Relaxed structures from a DFT study of Os on Ga's site in InGaZnO4 (P2/m)

They can include metastable forms and reference structures, such as a clean host or a free molecule. Learned potentials proposed many of the starting structures, and made any amorphous part.

A periodic cell (Ga23In24O96OsZn24, charge +3, net moment 2 μB), relaxed in HSE06:
168
Lattice="-9.4983 3.2922 -8.6329 -2.0037 -9.8765 8.6329 -7.7547 6.5843 8.6329" pbc="T T T"
O -11.433 4.918 -5.474
O -8.624 3.291 -5.327
In -7.616 1.644 -4.305
In -10.463 -0.05 -4.212
In -10.467 3.336 -4.227
O -6.621 -0.008 -3.312
O -12.39 3.28 -3.337
O -9.531 -1.687 -3.174
O -9.553 1.646 -3.204
Zn -12.444 0.001 -1.31
Zn -6.697 -0.006 -1.325
Zn -12.446 3.291 -1.319
Zn -6.687 3.291 -1.33
Zn -12.443 6.584 -1.336
Ga -15.312 8.223 -1.251
Ga -9.551 -1.654 -1.215
Ga -9.552 1.642 -1.233
Ga -3.796 1.634 -1.241
Ga -9.549 4.949 -1.235
O -10.462 -0.005 -1.096
O -10.461 3.296 -1.08
O -10.469 -3.3 -1.031
O -13.467 1.649 -0.971
O -7.704 -1.648 -0.919
O -4.672 -0.057 -0.941
O -7.706 1.643 -0.946
O -13.468 4.94 -0.938
O -9.542 -4.913 0.937
O -9.553 -1.626 0.918
O -9.555 1.637 0.9
O -3.825 1.675 0.94
O -15.283 4.902 0.932
O -9.543 4.928 0.922
O -6.811 -3.284 1.044
O -12.538 -3.24 1.043
O -12.536 0.016 1.018
O -6.816 0.01 1.035
O -12.54 3.28 1.028
O -6.793 3.284 1.03
O -12.543 6.574 1.045
O -15.271 8.221 0.952
O -1.076 -0.086 1.125
Ga -7.702 -4.94 1.247
O -3.704 -1.638 1.196
Ga -13.451 1.645 1.247
Ga -7.722 1.659 1.234
Ga -13.435 4.922 1.224
Zn -10.558 -3.266 1.335
Ga -13.457 -1.602 1.257
Ga -7.72 -1.635 1.256
Os -1.945 -1.648 1.256
Zn -10.572 0.007 1.342
Zn -10.566 3.285 1.285
Zn -10.408 -6.575 1.364
Zn -4.906 -3.415 1.367
Zn -4.915 0.138 1.369
Zn -16.15 6.556 1.376
O -7.698 -4.939 3.187
O -13.453 -1.632 3.195
O -7.71 -1.632 3.195
O -1.907 -1.648 3.151
O -13.453 1.632 3.193
O -7.709 1.65 3.183
O -13.456 4.932 3.176
O -7.686 4.933 3.161
O -13.451 8.244 3.186
O -10.606 -3.283 3.312
O -4.848 -3.275 3.318
O -10.619 0.007 3.323
O -4.857 -0.007 3.321
O -16.344 3.277 3.338
O -10.608 3.277 3.274
O -4.846 3.292 3.312
O -16.368 6.573 3.321
O -10.605 6.599 3.272
In -9.614 4.938 4.188
In -12.507 6.597 4.245
In -6.752 -6.583 4.339
In -9.621 -4.923 4.313
In -3.883 -4.943 4.337
In -12.497 -3.268 4.313
In -6.771 -3.29 4.323
In -15.375 -1.646 4.325
In -9.635 -1.635 4.333
In -12.504 0.006 4.347
In -6.779 0.011 4.335
In -15.374 1.633 4.343
In -9.636 1.649 4.292
In -3.884 1.651 4.325
In -12.507 3.274 4.254
In -6.75 3.293 4.289
In -15.359 4.917 4.339
In -3.941 -1.645 4.403
O -8.661 -6.581 5.312
O -2.902 -6.599 5.325
O -14.394 -3.306 5.309
O -8.66 -3.282 5.321
O -2.891 -3.278 5.299
O -14.401 -0.006 5.34
O -8.675 0.032 5.341
O -14.363 3.282 5.342
O -8.671 3.322 5.29
O -11.544 -4.907 5.446
O -5.805 -4.932 5.435
O -5.838 -1.639 5.449
O -5.819 1.66 5.447
O -11.528 4.938 5.365
O -5.786 -8.27 5.465
O -11.558 -1.635 5.451
O -17.318 1.612 5.463
O -11.537 1.69 5.477
Zn -8.67 3.253 7.205
Ga -11.589 4.939 7.198
Zn -8.669 6.617 7.203
Zn -2.94 -6.577 7.315
Zn -8.691 -3.289 7.306
Zn -14.444 0 7.322
Zn -8.693 -0.004 7.323
Zn -14.451 3.294 7.32
Ga -5.804 -4.936 7.385
Ga -11.553 -1.637 7.391
Ga -5.817 -1.65 7.41
Ga -17.312 1.646 7.397
Ga -5.813 1.635 7.39
Ga -11.548 1.662 7.402
O -6.701 -6.598 7.575
O -12.469 -3.283 7.6
O -6.718 -3.297 7.585
O -12.453 0.022 7.597
O -6.724 0.001 7.594
O -9.709 -4.938 7.705
O -3.962 -4.941 7.681
O -15.478 -1.651 7.706
O -9.713 -1.641 7.71
O -18.253 -0.011 7.669
O -15.469 1.647 7.718
O -6.751 3.29 7.661
O -12.423 3.352 7.706
O -3.94 -8.28 7.812
O -9.693 1.696 7.824
O -9.768 4.935 7.83
O -5.789 -4.932 9.552
O -5.786 -1.655 9.552
O -11.54 -1.645 9.563
O -11.573 1.623 9.593
O -8.782 -3.305 9.675
O -14.547 0.001 9.664
O -8.777 -0.045 9.691
Ga -9.699 -4.944 9.837
O -8.827 3.373 9.77
Ga -4.018 -8.085 9.897
Zn -12.564 -3.296 9.908
Ga -15.424 -1.652 9.865
Ga -9.702 -1.686 9.873
Ga -9.762 1.503 9.912
Zn -6.843 -6.532 9.959
Zn -6.81 -3.293 9.96
Zn -12.59 -0.044 9.968
Zn -6.798 -0.03 9.986
O -9.704 -1.655 11.826
O -9.686 1.656 11.812
O -6.846 -3.298 11.951
O -12.614 0.004 11.955
In -8.748 -3.304 12.921
In -11.632 -1.647 12.919
In -8.748 -0.03 12.967
O -10.673 -3.323 13.922
O -7.832 -4.946 14.088

A periodic cell (Ga23In24O96OsZn24, charge +2, net moment 1 μB), relaxed in HSE06:
168
Lattice="-9.4983 3.2922 -8.6329 -2.0037 -9.8765 8.6329 -7.7547 6.5843 8.6329" pbc="T T T"
O -11.445 4.941 -5.451
O -8.618 3.293 -5.331
In -10.483 -0.025 -4.254
In -7.622 1.645 -4.311
In -10.484 3.315 -4.262
O -6.636 -0.004 -3.313
O -12.397 3.29 -3.322
O -9.543 -1.665 -3.181
O -9.547 1.646 -3.194
Zn -12.445 0.002 -1.316
Zn -6.697 -0.003 -1.327
Zn -12.446 3.291 -1.32
Zn -6.689 3.292 -1.329
Zn -12.447 6.585 -1.325
Ga -9.554 -1.648 -1.227
Ga -9.551 1.644 -1.235
Ga -3.799 1.642 -1.246
Ga -9.552 4.943 -1.24
Ga -15.316 8.226 -1.248
O -10.464 -0.001 -1.069
O -10.463 3.294 -1.06
O -10.469 -3.295 -1.038
O -4.694 -0.025 -0.984
O -7.709 -1.647 -0.925
O -13.466 1.648 -0.947
O -7.706 1.644 -0.934
O -13.469 4.939 -0.932
O -9.54 -4.913 0.936
O -9.548 -1.634 0.922
O -9.547 1.64 0.915
O -3.819 1.667 0.94
O -15.285 4.907 0.938
O -9.544 4.932 0.926
O -15.284 8.225 0.949
O -12.54 -3.255 1.045
O -6.797 -3.283 1.043
O -3.714 -1.639 0.985
O -12.539 0.011 1.032
O -6.799 0.001 1.037
O -12.54 3.285 1.036
O -6.792 3.288 1.036
O -12.546 6.578 1.042
O -1.084 -0.019 1.128
Ga -7.697 -4.934 1.247
Os -1.89 -1.648 1.213
Ga -13.452 1.647 1.247
Ga -7.709 1.651 1.233
Ga -13.439 4.926 1.237
Zn -10.449 -6.568 1.348
Zn -4.861 -3.356 1.343
Zn -10.56 -3.269 1.336
Ga -13.458 -1.613 1.256
Ga -7.712 -1.639 1.251
Zn -10.569 0.005 1.33
Zn -4.867 0.074 1.347
Zn -10.564 3.286 1.296
Zn -16.195 6.558 1.355
O -7.7 -4.937 3.187
O -13.455 -1.637 3.197
O -7.707 -1.637 3.193
O -1.938 -1.646 3.192
O -13.452 1.64 3.195
O -7.703 1.645 3.182
O -13.451 4.935 3.188
O -7.693 4.935 3.168
O -13.452 8.237 3.189
O -10.608 -3.286 3.316
O -4.847 -3.282 3.306
O -10.614 0 3.316
O -4.853 0 3.311
O -16.353 3.282 3.334
O -10.611 3.283 3.288
O -4.848 3.296 3.315
O -16.367 6.577 3.312
O -10.612 6.592 3.286
In -9.623 4.937 4.226
In -6.754 -6.582 4.329
In -9.625 -4.928 4.315
In -3.884 -4.942 4.332
In -12.502 -3.275 4.324
In -6.76 -3.288 4.317
In -15.377 -1.645 4.328
In -9.632 -1.639 4.327
In -3.902 -1.644 4.35
In -12.505 0.004 4.334
In -6.765 0.005 4.326
In -15.376 1.638 4.334
In -9.632 1.644 4.288
In -3.883 1.651 4.328
In -12.505 3.282 4.287
In -6.751 3.292 4.288
In -15.371 4.925 4.332
In -12.506 6.59 4.283
O -8.66 -6.582 5.314
O -2.909 -6.601 5.328
O -14.402 -3.296 5.321
O -8.655 -3.286 5.32
O -2.898 -3.289 5.312
O -14.402 -0.002 5.336
O -8.665 0.022 5.332
O -14.38 3.287 5.334
O -8.664 3.308 5.288
O -11.551 -4.924 5.444
O -5.806 -4.933 5.436
O -11.557 -1.638 5.449
O -5.816 -1.641 5.44
O -5.818 1.658 5.446
O -11.529 4.937 5.416
O -5.791 -8.253 5.455
O -17.317 1.619 5.459
O -11.539 1.67 5.463
Zn -8.673 3.254 7.213
Zn -8.673 6.617 7.214
Zn -2.946 -6.581 7.316
Zn -8.692 -3.29 7.306
Zn -14.447 -0.001 7.32
Zn -8.695 -0.002 7.316
Zn -14.451 3.293 7.315
Ga -11.573 4.939 7.29
Ga -5.805 -4.935 7.385
Ga -11.555 -1.642 7.39
Ga -5.81 -1.648 7.394
Ga -17.311 1.649 7.396
Ga -5.81 1.635 7.388
Ga -11.551 1.652 7.393
O -6.706 -6.59 7.578
O -12.469 -3.287 7.596
O -6.716 -3.293 7.585
O -12.459 0.012 7.597
O -6.722 -0.002 7.591
O -9.712 -4.938 7.704
O -3.964 -4.939 7.692
O -15.481 -1.648 7.709
O -9.714 -1.643 7.708
O -18.246 -0.004 7.658
O -15.469 1.647 7.715
O -12.446 3.318 7.66
O -6.744 3.287 7.653
O -3.951 -8.266 7.781
O -9.7 1.681 7.788
O -9.709 4.935 7.781
O -5.793 -4.934 9.557
O -5.791 -1.653 9.56
O -11.544 -1.647 9.565
O -11.569 1.63 9.584
O -8.785 -3.303 9.675
O -14.55 0.001 9.669
O -8.783 -0.033 9.685
Ga -9.702 -4.943 9.847
O -8.835 3.309 9.773
Ga -4.01 -8.115 9.906
Zn -12.567 -3.296 9.924
Ga -15.437 -1.65 9.873
Ga -9.704 -1.677 9.873
Ga -9.756 1.53 9.915
Zn -6.836 -6.548 9.96
Zn -6.811 -3.293 9.959
Zn -12.587 -0.029 9.962
Zn -6.804 -0.026 9.98
O -9.705 -1.652 11.824
O -9.699 1.637 11.826
O -12.615 0.003 11.949
O -6.849 -3.297 11.951
In -8.751 -3.3 12.923
In -11.635 -1.646 12.92
In -8.754 -0.021 12.972
O -10.668 -3.312 13.921
O -7.833 -4.943 14.088

A periodic cell (Ga23In24O96OsZn24, charge +1), relaxed in HSE06:
168
Lattice="-9.4983 3.2922 -8.6329 -2.0037 -9.8765 8.6329 -7.7547 6.5843 8.6329" pbc="T T T"
O -11.447 4.938 -5.444
O -8.605 3.294 -5.321
In -10.493 -0.01 -4.279
In -7.624 1.647 -4.311
In -10.493 3.3 -4.281
O -6.639 -0.003 -3.316
O -12.403 3.302 -3.301
O -9.548 -1.656 -3.185
O -9.539 1.646 -3.179
Zn -12.444 -0.003 -1.31
Zn -6.699 0 -1.331
Ga -3.802 1.645 -1.254
Zn -12.445 3.294 -1.312
Zn -6.69 3.292 -1.325
Zn -12.444 6.586 -1.325
Ga -9.553 -1.648 -1.236
Ga -9.55 1.645 -1.234
Ga -9.552 4.941 -1.24
Ga -15.309 8.228 -1.25
O -10.466 -3.294 -1.04
O -10.461 -0.002 -1.049
O -4.711 -0.007 -1.017
O -10.462 3.293 -1.044
O -7.709 -1.646 -0.927
O -13.464 1.647 -0.933
O -7.705 1.645 -0.923
O -13.467 4.943 -0.925
O -9.543 -4.927 0.934
O -9.545 -1.643 0.928
O -3.78 -1.644 0.914
O -9.545 1.643 0.925
O -3.802 1.652 0.941
O -15.294 4.923 0.933
O -9.542 4.937 0.93
O -15.291 8.228 0.938
O -12.538 -3.275 1.048
O -6.798 -3.289 1.044
O -12.54 0.004 1.037
O -6.798 0 1.045
O -1.036 0.014 1.045
O -12.542 3.289 1.04
O -6.79 3.29 1.043
O -12.543 6.583 1.044
Ga -7.702 -4.938 1.246
Ga -13.455 -1.631 1.249
Ga -7.709 -1.643 1.25
Os -1.95 -1.647 1.198
Ga -13.453 1.645 1.24
Ga -7.706 1.651 1.24
Ga -13.448 4.934 1.234
Zn -10.501 -6.577 1.341
Zn -10.56 -3.282 1.332
Zn -4.854 -3.346 1.34
Zn -10.565 0.001 1.327
Zn -4.855 0.057 1.341
Zn -10.563 3.29 1.306
Zn -16.25 6.571 1.344
O -7.699 -4.936 3.189
O -13.453 -1.643 3.193
O -7.702 -1.643 3.193
O -1.931 -1.647 3.246
O -13.455 1.64 3.188
O -7.7 1.645 3.188
O -13.454 4.937 3.183
O -7.696 4.936 3.181
O -13.454 8.237 3.186
O -10.606 -3.29 3.316
O -4.845 -3.281 3.31
O -10.608 -0.001 3.314
O -4.847 -0.008 3.312
O -16.356 3.287 3.321
O -10.606 3.286 3.296
O -4.851 3.291 3.314
O -16.358 6.582 3.315
O -10.606 6.588 3.296
In -6.753 -6.582 4.319
In -9.626 -4.934 4.319
In -3.879 -4.941 4.325
In -12.503 -3.285 4.321
In -6.754 -3.29 4.32
In -15.379 -1.646 4.319
In -9.63 -1.644 4.322
In -12.505 0 4.322
In -6.756 0 4.321
In -15.379 1.642 4.322
In -9.63 1.644 4.303
In -3.879 1.648 4.323
In -12.508 3.284 4.286
In -6.752 3.291 4.306
In -15.376 4.933 4.321
In -9.623 4.937 4.265
In -12.508 6.59 4.284
In -3.879 -1.646 4.352
O -8.652 -6.583 5.319
O -2.905 -6.595 5.323
O -14.403 -3.292 5.322
O -8.652 -3.289 5.321
O -2.905 -3.303 5.332
O -14.403 0 5.326
O -8.657 0.009 5.324
O -14.392 3.29 5.321
O -8.661 3.301 5.309
O -5.801 -8.243 5.442
O -11.553 -4.932 5.446
O -5.805 -4.937 5.439
O -11.557 -1.642 5.446
O -5.807 -1.644 5.444
O -17.312 1.635 5.448
O -5.81 1.649 5.443
O -11.551 1.658 5.445
O -11.55 4.937 5.412
Zn -2.945 -6.582 7.31
Zn -8.693 -3.292 7.308
Zn -14.448 0.001 7.312
Zn -8.696 -0.004 7.31
Zn -14.455 3.291 7.304
Zn -8.688 3.271 7.269
Ga -11.585 4.938 7.304
Zn -8.688 6.602 7.27
Ga -5.805 -4.938 7.387
Ga -11.555 -1.644 7.389
Ga -5.808 -1.648 7.394
Ga -17.31 1.647 7.389
Ga -11.557 1.647 7.381
Ga -5.809 1.641 7.387
O -6.711 -6.588 7.587
O -12.468 -3.29 7.595
O -6.715 -3.295 7.587
O -18.227 -0.002 7.616
O -12.464 0.006 7.594
O -6.719 -0.001 7.59
O -12.466 3.299 7.62
O -6.725 3.29 7.613
O -3.965 -8.237 7.737
O -9.713 -4.939 7.705
O -3.966 -4.942 7.705
O -15.473 -1.646 7.707
O -9.714 -1.647 7.705
O -15.469 1.647 7.709
O -9.715 1.652 7.739
O -9.734 4.936 7.735
O -5.796 -4.937 9.563
O -5.796 -1.651 9.561
O -11.545 -1.645 9.563
O -11.554 1.642 9.577
O -8.79 -3.298 9.676
O -14.547 0.002 9.672
O -8.788 -0.019 9.682
O -8.788 3.275 9.687
Ga -3.977 -8.17 9.896
Ga -9.702 -4.94 9.863
Zn -12.566 -3.293 9.937
Ga -9.705 -1.663 9.876
Ga -15.447 -1.646 9.871
Ga -9.726 1.584 9.898
Zn -6.824 -6.567 9.959
Zn -6.814 -3.293 9.958
Zn -12.574 -0.014 9.958
Zn -6.809 -0.013 9.967
O -9.706 -1.652 11.824
O -9.703 1.641 11.826
O -6.855 -3.295 11.948
O -12.611 0.003 11.946
In -8.756 -3.296 12.94
In -11.633 -1.647 12.936
In -8.756 -0.009 12.959
O -10.665 -3.305 13.943
O -7.818 -4.941 14.078

A periodic cell (Ga23In24O96OsZn24, charge +3, net moment 2 μB), relaxed in DD-r2SCAN (24.7% exact exchange):
168
Lattice="-9.4467 3.2725 -8.5453 -1.9887 -9.8174 8.5453 -7.7065 6.545 8.5453" pbc="T T T"
O -11.368 4.886 -5.41
O -8.58 3.272 -5.268
In -7.575 1.635 -4.255
In -10.404 -0.05 -4.154
In -10.409 3.318 -4.169
O -6.582 -0.007 -3.269
O -12.322 3.263 -3.287
O -9.498 1.638 -3.158
O -9.476 -1.679 -3.131
Zn -12.371 0 -1.28
Zn -6.655 -0.006 -1.298
Zn -12.374 3.273 -1.288
Zn -6.646 3.272 -1.302
Zn -12.371 6.547 -1.307
Ga -9.497 -1.645 -1.191
Ga -9.498 1.632 -1.207
Ga -3.774 1.623 -1.216
Ga -9.495 4.922 -1.209
Ga -15.229 8.175 -1.225
O -10.401 -0.006 -1.076
O -10.4 3.278 -1.058
O -10.41 -3.281 -1.011
O -13.393 1.639 -0.956
O -7.66 -1.638 -0.905
O -4.642 -0.059 -0.921
O -7.661 1.632 -0.93
O -13.394 4.913 -0.923
O -9.485 -4.884 0.934
O -9.496 -1.617 0.915
O -9.497 1.627 0.897
O -3.798 1.661 0.94
O -15.196 4.874 0.928
O -9.485 4.901 0.922
O -15.186 8.173 0.949
O -6.772 -3.264 1.037
O -12.465 -3.224 1.037
O -12.463 0.016 1.008
O -6.774 0.008 1.027
O -12.469 3.261 1.019
O -6.752 3.264 1.021
O -12.473 6.538 1.037
O -1.066 -0.081 1.119
Ga -7.656 -4.909 1.236
Ga -13.376 -1.594 1.243
Ga -7.673 -1.626 1.244
O -3.685 -1.628 1.194
Ga -13.372 1.635 1.232
Ga -7.674 1.648 1.22
Ga -13.358 4.895 1.21
Zn -10.359 -6.533 1.347
Zn -10.499 -3.246 1.319
Os -1.932 -1.637 1.252
Zn -10.513 0.007 1.325
Zn -10.507 3.266 1.264
Zn -4.876 -3.386 1.35
Zn -4.884 0.129 1.352
Zn -16.069 6.517 1.358
O -1.895 -1.638 3.138
O -13.379 4.903 3.144
O -7.636 4.904 3.128
O -7.652 -4.909 3.159
O -13.374 -1.622 3.166
O -7.664 -1.621 3.166
O -13.375 1.621 3.162
O -7.662 1.64 3.152
O -10.547 3.256 3.237
O -10.544 6.563 3.235
O -13.375 8.198 3.156
O -10.543 -3.263 3.281
O -4.817 -3.253 3.289
O -10.557 0.006 3.29
O -4.826 -0.008 3.292
O -16.249 3.258 3.307
O -4.816 3.272 3.281
O -16.276 6.534 3.292
In -9.557 4.91 4.138
In -9.579 1.64 4.25
In -12.434 3.255 4.211
In -6.71 3.274 4.249
In -12.434 6.558 4.203
In -6.712 -6.543 4.302
In -9.564 -4.893 4.276
In -3.859 -4.913 4.3
In -6.731 -3.27 4.285
In -12.424 -3.248 4.276
In -15.285 -1.636 4.289
In -9.578 -1.624 4.295
In -12.431 0.008 4.309
In -6.738 0.011 4.297
In -15.284 1.624 4.306
In -3.861 1.641 4.29
In -15.269 4.888 4.301
In -3.917 -1.634 4.374
O -8.622 3.306 5.239
O -2.884 -6.561 5.28
O -8.609 -6.541 5.269
O -14.309 -3.285 5.266
O -8.608 -3.262 5.277
O -2.874 -3.26 5.26
O -14.316 -0.006 5.296
O -8.624 0.035 5.295
O -14.275 3.263 5.297
O -11.459 4.909 5.311
O -5.751 -8.222 5.418
O -11.475 -4.874 5.403
O -5.771 -4.902 5.39
O -11.49 -1.624 5.405
O -5.807 -1.628 5.405
O -17.218 1.601 5.416
O -11.469 1.683 5.429
O -5.786 1.652 5.401
Zn -8.619 3.237 7.139
Ga -11.521 4.91 7.129
Zn -8.617 6.575 7.137
Zn -8.636 -3.268 7.247
Zn -2.92 -6.54 7.254
Ga -5.77 -4.907 7.324
Ga -11.486 -1.624 7.328
Ga -5.785 -1.639 7.347
Zn -14.357 0.001 7.263
Zn -8.64 0 7.262
Ga -17.212 1.636 7.334
Ga -5.781 1.627 7.328
Ga -11.479 1.655 7.338
Zn -14.361 3.274 7.26
O -6.658 -6.561 7.508
O -12.395 -3.261 7.534
O -6.677 -3.279 7.52
O -12.378 0.026 7.53
O -6.685 0.002 7.527
O -9.651 -4.908 7.632
O -3.938 -4.913 7.61
O -15.39 -1.639 7.634
O -9.655 -1.629 7.636
O -18.149 -0.01 7.601
O -15.379 1.639 7.643
O -12.346 3.336 7.638
O -6.715 3.272 7.594
O -3.915 -8.233 7.737
O -9.635 1.69 7.748
O -9.711 4.906 7.75
O -5.751 -4.904 9.462
O -11.468 -1.63 9.472
O -5.749 -1.645 9.462
O -11.498 1.619 9.505
O -8.727 -3.283 9.578
O -14.46 0.003 9.568
O -8.722 -0.041 9.596
Ga -9.635 -4.913 9.736
O -8.769 3.35 9.676
Ga -3.986 -8.041 9.8
Zn -12.491 -3.272 9.802
Ga -9.64 -1.673 9.771
Ga -15.334 -1.639 9.765
Ga -9.697 1.499 9.814
Zn -6.799 -6.496 9.856
Zn -6.768 -3.274 9.857
Zn -12.515 -0.038 9.864
Zn -6.758 -0.029 9.882
O -9.642 -1.643 11.707
O -9.624 1.65 11.7
O -6.801 -3.278 11.832
O -12.538 0.007 11.835
In -8.693 -3.284 12.793
In -11.56 -1.636 12.789
In -8.693 -0.029 12.842
O -10.608 -3.304 13.783
O -7.784 -4.916 13.954

A periodic cell (Ga23In24O96OsZn24, charge +2, net moment 1 μB), relaxed in DD-r2SCAN (24.7% exact exchange):
168
Lattice="-9.4467 3.2725 -8.5453 -1.9887 -9.8174 8.5453 -7.7065 6.545 8.5453" pbc="T T T"
O -11.38 4.909 -5.391
O -8.572 3.273 -5.273
In -7.58 1.636 -4.263
In -10.423 -0.026 -4.198
In -10.425 3.296 -4.206
O -6.597 -0.004 -3.273
O -12.327 3.272 -3.275
O -9.488 -1.658 -3.14
O -9.491 1.637 -3.15
Zn -12.372 0.001 -1.287
Zn -6.654 -0.004 -1.301
Zn -12.373 3.272 -1.291
Zn -6.648 3.272 -1.303
Zn -12.375 6.548 -1.299
Ga -9.499 -1.64 -1.203
Ga -9.496 1.633 -1.211
Ga -3.778 1.631 -1.224
Ga -9.498 4.916 -1.216
Ga -15.232 8.177 -1.225
O -10.409 -3.276 -1.019
O -10.402 -0.002 -1.05
O -4.663 -0.028 -0.967
O -10.401 3.275 -1.041
O -7.664 -1.638 -0.913
O -13.39 1.638 -0.934
O -7.66 1.633 -0.921
O -13.394 4.912 -0.92
O -9.482 -4.884 0.931
O -9.489 -1.625 0.917
O -9.488 1.63 0.91
O -3.793 1.653 0.936
O -15.197 4.879 0.931
O -9.486 4.905 0.922
O -15.199 8.177 0.944
O -6.755 -3.263 1.033
O -12.466 -3.237 1.036
O -3.692 -1.628 0.994
O -12.466 0.011 1.02
O -6.756 -0.001 1.026
O -12.469 3.266 1.024
O -6.751 3.267 1.024
O -12.476 6.541 1.031
O -1.071 -0.013 1.117
Ga -7.65 -4.904 1.233
Ga -13.377 -1.605 1.24
Ga -7.664 -1.63 1.237
Os -1.873 -1.639 1.206
Ga -13.373 1.636 1.23
Ga -7.66 1.639 1.217
Ga -13.361 4.898 1.22
Zn -10.397 -6.527 1.33
Zn -10.5 -3.25 1.318
Zn -4.831 -3.33 1.326
Zn -10.508 0.004 1.311
Zn -4.836 0.068 1.329
Zn -10.504 3.267 1.273
Zn -16.109 6.518 1.337
O -7.655 1.634 3.148
O -7.644 4.905 3.133
O -7.653 -4.907 3.157
O -13.375 -1.627 3.165
O -7.66 -1.627 3.162
O -1.921 -1.636 3.176
O -13.373 1.629 3.162
O -10.549 3.262 3.248
O -13.374 4.906 3.153
O -10.55 6.555 3.247
O -13.375 8.19 3.157
O -10.545 -3.267 3.283
O -4.816 -3.261 3.276
O -10.552 -0.001 3.281
O -4.822 -0.002 3.281
O -16.257 3.262 3.3
O -4.816 3.275 3.281
O -16.273 6.538 3.282
In -9.575 1.634 4.243
In -12.431 3.262 4.241
In -6.71 3.273 4.246
In -9.565 4.908 4.176
In -12.433 6.552 4.237
In -6.713 -6.543 4.29
In -9.568 -4.898 4.276
In -3.859 -4.912 4.293
In -12.428 -3.255 4.284
In -6.719 -3.269 4.278
In -15.287 -1.635 4.288
In -9.574 -1.629 4.287
In -3.878 -1.634 4.318
In -12.431 0.005 4.294
In -6.724 0.005 4.287
In -15.285 1.629 4.294
In -3.859 1.641 4.291
In -15.28 4.896 4.292
O -8.613 3.29 5.234
O -2.89 -6.563 5.28
O -8.607 -6.542 5.268
O -14.316 -3.275 5.276
O -8.603 -3.266 5.273
O -2.881 -3.27 5.27
O -14.317 -0.002 5.289
O -8.614 0.024 5.284
O -14.293 3.267 5.287
O -5.756 -8.205 5.405
O -11.481 -4.891 5.399
O -5.771 -4.904 5.389
O -11.488 -1.627 5.401
O -5.783 -1.631 5.394
O -17.216 1.608 5.41
O -5.784 1.65 5.398
O -11.471 1.662 5.413
O -11.46 4.908 5.357
Zn -8.621 3.236 7.145
Zn -8.621 6.577 7.148
Zn -8.637 -3.269 7.244
Ga -11.504 4.91 7.215
Zn -2.925 -6.543 7.252
Ga -5.77 -4.906 7.321
Ga -11.487 -1.63 7.325
Ga -5.777 -1.638 7.331
Zn -14.36 0 7.257
Zn -8.641 0 7.253
Ga -17.21 1.639 7.331
Ga -11.482 1.644 7.327
Ga -5.778 1.627 7.324
Zn -14.361 3.273 7.252
O -6.663 -6.553 7.509
O -12.395 -3.266 7.528
O -6.674 -3.275 7.517
O -12.384 0.015 7.527
O -6.681 -0.001 7.521
O -9.654 -4.908 7.629
O -3.939 -4.912 7.618
O -15.393 -1.636 7.634
O -9.656 -1.632 7.632
O -18.141 -0.003 7.586
O -15.378 1.639 7.638
O -12.367 3.303 7.589
O -6.706 3.268 7.582
O -3.925 -8.217 7.703
O -9.642 1.673 7.711
O -9.654 4.906 7.695
O -5.754 -4.906 9.465
O -11.472 -1.633 9.472
O -5.753 -1.643 9.467
O -11.495 1.624 9.492
O -8.73 -3.281 9.576
O -14.463 0.002 9.57
O -8.728 -0.031 9.587
Ga -9.638 -4.913 9.743
O -8.774 3.283 9.675
Ga -3.978 -8.07 9.805
Zn -12.494 -3.273 9.815
Ga -9.642 -1.665 9.77
Ga -15.346 -1.638 9.77
Ga -9.692 1.524 9.813
Zn -6.792 -6.512 9.854
Zn -6.769 -3.274 9.853
Zn -12.512 -0.025 9.855
Zn -6.763 -0.025 9.874
O -9.642 -1.641 11.703
O -9.637 1.63 11.71
O -6.804 -3.277 11.829
O -12.538 0.006 11.827
In -8.695 -3.28 12.793
In -11.562 -1.635 12.789
In -8.698 -0.02 12.844
O -10.602 -3.293 13.781
O -7.784 -4.914 13.951
